Relaxed structures: F-43m GaAs(111)B on P-3m1 La2O3(0001)

4 cells of GaAs(111)B on 4 of La2O3(0001), with [01-1] along [11-20]; the film is strained by −1.8% and −1.8% in the plane and +0.9% along its normal. The learned potential PET-MAD placed the film on the substrate, for up to three pairs of terminations. DFT then relaxed up to 6 Å on each side of the interface, with the rest of the substrate held and the rest of the film rigid, and the same atoms of each slab alone.

The strained slab of F-43m GaAs(111)B alone (28 As and 28 Ga atoms), relaxed in r2SCAN+rVV10:
56
Lattice="7.8482 0 0 -3.9241 6.7967 0 0 0 34.56" pbc="T T F"
Ga 1.964 1.149 6.717
As 1.959 5.681 7.694
As 0.098 2.224 7.99
As 3.823 2.226 7.995
As -1.964 5.795 7.992
Ga -1.963 3.416 8.497
Ga 1.959 3.579 8.87
Ga 0.139 6.732 8.871
Ga 3.78 6.732 8.869
As -1.967 3.415 11.096
As -0.008 0.015 11.289
As 3.923 0.015 11.29
As 1.957 3.419 11.289
Ga 1.957 1.15 12.084
Ga 5.881 1.15 12.084
Ga -0.005 4.548 12.084
Ga 3.919 4.548 12.084
As 1.957 1.15 14.531
As 5.881 1.15 14.531
As -0.005 4.548 14.531
As 3.919 4.548 14.531
Ga -0.005 2.283 15.376
Ga 3.919 2.283 15.376
Ga -1.967 5.681 15.376
Ga 1.957 5.681 15.376
As -0.005 2.282 17.822
As 3.919 2.282 17.822
As -1.967 5.681 17.822
As 1.957 5.681 17.822
Ga -0.005 0.017 18.668
Ga 3.919 0.017 18.668
Ga -1.967 3.415 18.668
Ga 1.957 3.415 18.668
As -0.005 0.017 21.114
As 3.919 0.017 21.114
As -1.967 3.415 21.114
As 1.957 3.415 21.114
Ga 1.957 1.15 21.959
Ga 5.881 1.15 21.959
Ga -0.005 4.548 21.959
Ga 3.919 4.548 21.959
As 5.883 1.15 24.414
As 1.958 1.161 24.389
As 0.004 4.544 24.39
As 3.913 4.546 24.389
Ga -1.965 5.683 25.201
Ga 0.005 2.288 25.29
Ga 3.913 2.29 25.288
Ga 1.958 5.671 25.291
As -1.962 5.68 27.695
As 0.277 2.44 27.767
As 3.641 2.442 27.764
As 1.959 5.354 27.767
Ga 4.078 0.105 27.856
Ga 7.692 0.099 27.855
Ga 5.882 3.238 27.853

The interface (28 As, 28 Ga, 24 La and 36 O atoms), relaxed in r2SCAN+rVV10:
116
Lattice="7.8482 0 0 -3.9241 6.7967 0 0 0 56" pbc="T T F"
O -0.001 2.262 6.936
O 3.923 2.262 6.936
O -1.963 5.66 6.936
O 1.961 5.66 6.936
La 1.959 1.127 7.564
La 5.883 1.127 7.564
La -0.003 4.525 7.564
La 3.921 4.525 7.564
O 0.003 0.007 9.099
O 3.927 0.007 9.099
O -1.959 3.405 9.099
O 1.965 3.405 9.099
La -0.003 2.263 10.593
La 3.921 2.263 10.593
La -1.965 5.662 10.593
La 1.959 5.662 10.593
O 1.964 1.134 11.266
O 5.888 1.134 11.266
O 0.002 4.532 11.266
O 3.926 4.532 11.266
O 0 2.266 13.032
O 3.924 2.266 13.032
O -1.962 5.664 13.032
O 1.962 5.664 13.032
La 1.962 1.133 13.691
La 5.886 1.133 13.691
La 0 4.531 13.691
La 3.924 4.531 13.691
O 0 0 15.181
O 3.924 0 15.181
O -1.962 3.398 15.181
O 1.962 3.398 15.181
La 0 2.266 16.672
La 3.924 2.266 16.672
La -1.962 5.664 16.672
La 1.962 5.664 16.672
O 1.962 1.133 17.33
O 5.886 1.133 17.33
O 0 4.531 17.33
O 3.924 4.531 17.33
O 0.003 2.265 19.117
O 3.921 2.264 19.116
O -1.962 5.668 19.118
O 1.962 5.664 19.101
La 1.963 1.134 19.778
La 5.886 1.13 19.769
La 0.004 4.534 19.769
La 3.921 4.533 19.769
O 1.963 3.428 21.242
O 0.026 6.785 21.243
O 3.898 6.785 21.243
O 5.885 3.397 21.27
La 1.963 5.666 22.727
La -0.006 2.27 22.759
La 3.933 2.271 22.76
La -1.962 5.658 22.758
O 1.963 1.135 23.309
O 5.887 1.122 23.388
O 0.01 4.538 23.382
O 3.915 4.54 23.384
As -0.066 2.333 26.112
As 4.012 2.331 26.111
As -1.95 5.597 26.111
Ga 0.415 0.255 27.185
Ga 3.535 0.253 27.184
Ga 1.974 2.957 27.184
Ga -1.952 3.421 27.198
As 3.965 0.006 29.585
As 7.831 0.006 29.585
As -1.951 3.421 29.622
As 1.973 3.456 29.584
Ga 1.974 1.156 30.412
Ga 5.897 1.173 30.439
Ga -0.004 4.546 30.44
Ga 3.95 4.546 30.439
As 1.972 1.154 32.882
As 5.896 1.154 32.882
As 0.01 4.552 32.882
As 3.934 4.552 32.882
Ga 0.01 2.287 33.727
Ga 3.934 2.287 33.727
Ga -1.952 5.685 33.727
Ga 1.972 5.685 33.727
As 0.01 2.286 36.173
As 3.934 2.286 36.173
As -1.952 5.685 36.173
As 1.972 5.685 36.173
Ga 0.01 0.021 37.019
Ga 3.934 0.021 37.019
Ga -1.952 3.419 37.019
Ga 1.972 3.419 37.019
As 0.01 0.021 39.465
As 3.934 0.021 39.465
As -1.952 3.419 39.465
As 1.972 3.419 39.465
Ga 1.972 1.154 40.31
Ga 5.896 1.154 40.31
Ga 0.01 4.552 40.31
Ga 3.934 4.552 40.31
As 1.972 1.154 42.757
As 5.896 1.154 42.757
As 0.01 4.552 42.757
As 3.934 4.552 42.757
Ga 3.941 2.291 43.408
Ga 0.016 2.296 43.624
Ga -1.941 5.686 43.622
Ga 1.943 5.668 43.748
As 3.938 2.272 45.755
As 0.122 2.3 46.136
As -1.884 5.777 46.131
Ga -1.965 3.413 46.369
As 1.78 5.56 46.424
Ga 3.818 6.749 46.502
Ga 3.848 0.364 47.255
Ga 2.237 3.147 47.251
As 2.978 1.725 49.085

The strained slab of F-43m GaAs(111)B alone (28 As and 28 Ga atoms), relaxed in r2SCAN+rVV10:
56
Lattice="7.8482 0 0 -3.9241 6.7967 0 0 0 38.4" pbc="T T F"
As -0.062 2.331 7.726
As 4.012 2.329 7.725
As -1.948 5.601 7.725
Ga 0.434 0.265 8.827
Ga 3.517 0.265 8.827
Ga 1.976 2.935 8.827
Ga -1.95 3.421 8.84
As 3.967 0.007 11.224
As 7.83 0.007 11.224
As 1.974 3.458 11.223
As -1.95 3.423 11.264
Ga 1.974 1.158 12.052
Ga 5.898 1.176 12.079
Ga -0.004 4.546 12.079
Ga 3.952 4.546 12.079
As 1.972 1.16 14.521
As 5.896 1.16 14.521
As 0.01 4.559 14.521
As 3.934 4.559 14.521
Ga 0.01 2.293 15.367
Ga 3.934 2.293 15.367
Ga -1.952 5.691 15.367
Ga 1.972 5.691 15.367
As 0.01 2.293 17.813
As 3.934 2.293 17.813
As -1.952 5.691 17.813
As 1.972 5.691 17.813
Ga 0.01 0.027 18.658
Ga 3.934 0.027 18.658
Ga -1.952 3.426 18.658
Ga 1.972 3.426 18.658
As 0.01 0.027 21.105
As 3.934 0.027 21.105
As -1.952 3.426 21.105
As 1.972 3.426 21.105
Ga 1.972 1.16 21.95
Ga 5.896 1.16 21.95
Ga 0.01 4.559 21.95
Ga 3.934 4.559 21.95
As 1.972 1.16 24.396
As 5.896 1.16 24.396
As 0.01 4.559 24.396
As 3.934 4.559 24.396
Ga 3.94 2.298 25.048
Ga 0.016 2.303 25.264
Ga -1.942 5.692 25.262
Ga 1.942 5.674 25.388
As 3.937 2.279 27.395
As 0.122 2.307 27.775
As -1.884 5.784 27.771
Ga -1.966 3.42 28.008
As 1.78 5.567 28.064
Ga 3.818 6.756 28.142
Ga 3.847 0.37 28.895
Ga 2.236 3.154 28.89
As 2.978 1.732 30.725
